Relaxed crystal structures

AgTeO2(NO3) (Pbcn), relaxed in r2SCAN+rVV10:
{"group": "Pbcn", "cell": {"a": 5.517, "b": 13.915, "c": 5.303}, "sites": [["Ag", "4c", 0, 0.1165, 0.25], ["N", "4c", 0, 0.7576, 0.25], ["Te", "4c", 0, 0.4364, 0.25], ["O", "4c", 0, 0.8486, 0.25], ["O", "8d", 0.1457, 0.2863, 0.6113], ["O", "8d", 0.2074, 0.4776, 0.9387]]}

AgNO3 (Pbca), relaxed in r2SCAN+rVV10:
{"group": "Pbca", "cell": {"a": 8.378, "b": 5.884, "c": 9.754}, "sites": [["Ag", "8c", 0.2966, 0.555, 0.1229], ["N", "8c", 0.4033, 0.3418, 0.3878], ["O", "8c", 0.4358, 0.2765, 0.5077], ["O", "8c", 0.4966, 0.2988, 0.2913], ["O", "8c", 0.2775, 0.4504, 0.366]]}

TeO2 (P3121), relaxed in r2SCAN+rVV10:
{"group": "P3_121", "cell": {"a": 4.545, "c": 7.646}, "sites": [["Te", "3a", 0.3633, 0, "1/3"], ["O", "6c", 0.795, 0.3297, 0.4169]]}

TeO2 (Pnma), relaxed in r2SCAN+rVV10:
{"group": "Pnma", "cell": {"a": 8.457, "b": 4.006, "c": 5.043}, "sites": [["Te", "4c", 0.1004, 0.25, 0.2171], ["O", "4c", 0.2851, 0.25, 0.0275], ["O", "4c", 0.4521, 0.25, 0.5967]]}

TeO2 (P212121), no spin, relaxed in r2SCAN+rVV10:
{"group": "P2_12_12_1", "cell": {"a": 4.822, "b": 8.662, "c": 4.349}, "sites": [["Te", "4a", 0.9751, 0.1015, 0.1288], ["O", "4a", 0.7627, 0.2787, 0.1805], ["O", "4a", 0.858, 0.0397, 0.7265]]}
